Relaxed structures: Fr2SiCl6

One point defect at a time was put into Fr2SiCl6: Cl vacancy; Fr vacancy. The perfect cell has 36 atoms. Its lattice was held, and the atoms relaxed.

Fr2SiCl6 (Fm-3m), relaxed in r2SCAN:
{"group": "Fm-3m", "cell": {"a": 10.472}, "sites": [["Cl", "24e", 0, 0, 0.2133], ["Fr", "8c", 0.25, 0.25, 0.25], ["Si", "4a", 0, 0, 0]]}

Fr2SiCl6 (Fm-3m), relaxed in PBEsol:
{"group": "Fm-3m", "cell": {"a": 10.331}, "sites": [["Cl", "24e", 0, 0, 0.2156], ["Fr", "8c", 0.25, 0.25, 0.25], ["Si", "4a", 0, 0, 0]]}

A neutral Cl vacancy in Fr2SiCl6 (Fm-3m), 36-atom cell, spin-polarized, relaxed in r2SCAN:
{"group": "P4mm", "cell": {"a": 10.472, "c": 10.472}, "sites": [["Cl", "1a", 0, 0, 0.214], ["Cl", "1a", 0, 0, 0.7865], ["Cl", "1b", 0.5, 0.5, 0.7841], ["Cl", "2c", 0, 0.5, 0.2864], ["Cl", "2c", 0, 0.5, 0.7117], ["Cl", "4e", 0, 0.213, 0.0003], ["Cl", "4e", 0, 0.2868, 0.4992], ["Cl", "4f", 0.2142, 0.5, 0.499], ["Cl", "4f", 0.2777, 0.5, 0.0044], ["Fr", "4d", 0.2482, 0.2482, 0.2476], ["Fr", "4d", 0.25, 0.25, 0.7532], ["Si", "1a", 0, 0, 0.9997], ["Si", "1b", 0.5, 0.5, 0.9905], ["Si", "2c", 0, 0.5, 0.4992]]}

A neutral Cl vacancy in Fr2SiCl6 (Fm-3m), 36-atom cell, spin-polarized, relaxed in PBEsol:
{"group": "P4mm", "cell": {"a": 10.331, "c": 10.331}, "sites": [["Cl", "1a", 0, 0, 0.2162], ["Cl", "1a", 0, 0, 0.7845], ["Cl", "1b", 0.5, 0.5, 0.7801], ["Cl", "2c", 0, 0.5, 0.2841], ["Cl", "2c", 0, 0.5, 0.7137], ["Cl", "4e", 0, 0.2151, 0.0005], ["Cl", "4e", 0, 0.2847, 0.4994], ["Cl", "4f", 0.2162, 0.5, 0.4988], ["Cl", "4f", 0.2758, 0.5, 0.0052], ["Fr", "4d", 0.2479, 0.2479, 0.248], ["Fr", "4d", 0.25, 0.25, 0.7532], ["Si", "1a", 0, 0, 0.9999], ["Si", "1b", 0.5, 0.5, 0.9902], ["Si", "2c", 0, 0.5, 0.499]]}

A neutral Fr vacancy in Fr2SiCl6 (Fm-3m), 36-atom cell, spin-polarized, relaxed in r2SCAN:
{"group": "P-43m", "cell": {"a": 10.472}, "sites": [["Cl", "12i", 0.0395, 0.2516, 0.7484], ["Cl", "12i", 0.2521, 0.2521, 0.535], ["Fr", "1b", 0.5, 0.5, 0.5], ["Fr", "3c", 0, 0.5, 0.5], ["Fr", "3d", 0, 0, 0.5], ["Si", "4e", 0.2503, 0.2503, 0.7497]]}

A neutral Fr vacancy in Fr2SiCl6 (Fm-3m), 36-atom cell, spin-polarized, relaxed in PBEsol:
{"group": "P-43m", "cell": {"a": 10.331}, "sites": [["Cl", "12i", 0.037, 0.2519, 0.7481], ["Cl", "12i", 0.2518, 0.2518, 0.5335], ["Fr", "1b", 0.5, 0.5, 0.5], ["Fr", "3c", 0, 0.5, 0.5], ["Fr", "3d", 0, 0, 0.5], ["Si", "4e", 0.2501, 0.2501, 0.7499]]}
